Relaxed surfaces of Sc2Cr3S12 (C2/m)

Miller indices refer to the conventional cell with roughly a = 6.1 Å, b = 10.6 Å, c = 20.5 Å, beta = 101.5°. A slab's termination, or an adsorbate's site, needn't be the most stable one. Unless it was free, the lattice is the bulk crystal's, which may come from another functional.

A (023) slab (24 Cr, 96 S and 16 Sc atoms, net moment 1.2 μB), relaxed in r2SCAN with the first 68 atoms held:
136
Lattice="6.2502 0 0 1.0352 25.5473 0 0 0 31.4169" pbc="T T F"
Sc 1.094 11.694 11.676
S 5.191 0.46 11.931
S 4.004 19.897 11.885
S 7.091 22.648 11.933
S 2.349 13.891 12.146
S 5.26 16.626 12.176
Cr 6.25 2.578 12.287
S 6.258 7.903 12.5
S 3.281 10.66 12.522
Cr 2.017 24.679 12.525
S 1.177 4.704 12.739
S 2.066 1.25 12.824
Sc 6.191 18.929 12.808
Cr 2.143 6.972 13.122
S 1.199 21.119 13.284
S 4.152 23.947 13.372
S 5.15 15.085 13.538
S 2.135 17.931 13.653
S 3.133 9.069 13.819
S 6.086 11.898 13.907
Cr 4.107 0.497 14.07
S 4.184 6.219 14.367
Sc 1.094 14.087 14.384
S 5.073 2.765 14.453
Cr 5.268 8.337 14.666
S 4.004 22.357 14.669
S 1.027 25.113 14.691
Cr 6.25 4.891 14.904
S 2.025 16.391 15.015
S 4.936 19.125 15.046
S 1.059 7.009 15.26
S 6.444 10.369 15.259
S 3.281 13.12 15.306
Sc 6.191 21.322 15.516
Sc 4.22 15.429 15.901
S 7.129 23.631 16.111
S 2.931 0.835 16.158
S 2.066 4.194 16.156
S 5.474 17.625 16.371
S 2.135 20.36 16.402
Cr 3.125 6.313 16.513
S 3.133 11.638 16.725
S 6.406 14.394 16.748
Cr 4.107 2.866 16.751
S 4.302 8.439 16.964
Sc 3.066 22.663 17.033
S 5.191 4.984 17.05
Cr 5.268 10.707 17.347
S 4.324 24.853 17.51
S 6.242 2.135 17.598
S 2.025 18.82 17.763
S 5.26 21.665 17.879
S 6.258 12.803 18.045
S 2.961 15.632 18.133
Cr 0.982 4.231 18.295
S 1.059 9.954 18.592
Sc 4.22 17.822 18.609
S 1.948 6.499 18.678
S 6.094 0.544 18.894
S 3.117 3.3 18.917
Cr 2.143 12.072 18.892
Cr 3.125 8.625 19.13
S 5.15 20.125 19.24
S 1.811 22.86 19.271
S 4.184 10.744 19.486
S 3.319 14.103 19.484
S 6.406 16.854 19.532
Sc 3.066 25.057 19.741
S 2.314 14.289 7.078
S 6.252 5.033 7.52
S 3.098 12.529 7.725
S 3.408 22.556 7.855
S 5.177 9.001 7.966
S 4.027 19.119 7.97
S 3.173 4.568 8.39
S 4.154 1.184 8.569
Sc 4.447 6.789 8.577
S 6.377 23.084 8.552
Cr 5.054 21.102 8.671
Cr 4.6 24.5 8.663
S 6.086 13.612 8.85
Sc 3.883 14.657 8.929
Cr 5.148 3.47 9.041
S 4.36 17.379 9.028
S 1.994 11.33 9.122
S 0.997 20.327 9.189
S 6.397 5.465 9.529
S 2.423 8.02 9.579
Cr 2.029 22.43 9.839
Sc 4.114 10.006 9.857
S 1.063 2.535 10.138
S 2.912 24.675 10.23
S 5.166 12.597 10.412
S 0.899 18.656 10.401
Cr 2.203 4.589 10.519
Cr 3.1 1.251 10.686
S 2.076 15.289 10.653
S 4.117 21.549 10.692
S 3.276 6.76 10.998
S 4.173 3.32 11.161
S 6.282 9.491 11.223
Sc 3.066 17.586 11.219
S 3.094 1.713 20.194
Sc 1.094 19.165 20.198
S 5.202 7.883 20.256
S 6.099 4.443 20.419
Cr 6.275 9.952 20.73
S 6.294 15.202 20.725
S 2.084 21.462 20.764
Cr 0.923 6.615 20.898
S 3.262 18.095 21.016
S 5.244 24.154 21.004
S 1.248 12.076 21.187
S 2.062 8.668 21.279
Sc 5.261 1.198 21.56
Cr 2.132 14.32 21.577
S 0.702 3.184 21.838
S 2.978 5.738 21.888
S 3.163 16.424 22.227
S 2.166 25.42 22.294
Cr 4.227 7.733 22.376
S 6.051 19.372 22.389
Sc 6.527 22.094 22.488
S 4.324 23.139 22.567
Cr 5.357 15.649 22.746
Sc 4.928 4.414 22.839
S 5.221 10.019 22.848
Cr 5.81 12.251 22.754
S 4.034 13.667 22.864
S 6.202 6.636 23.027
S 6.383 17.632 23.447
S 4.198 2.202 23.451
S 0.752 14.195 23.562
S 1.063 24.222 23.692
S 3.124 6.17 23.897
S 1.846 22.462 24.339
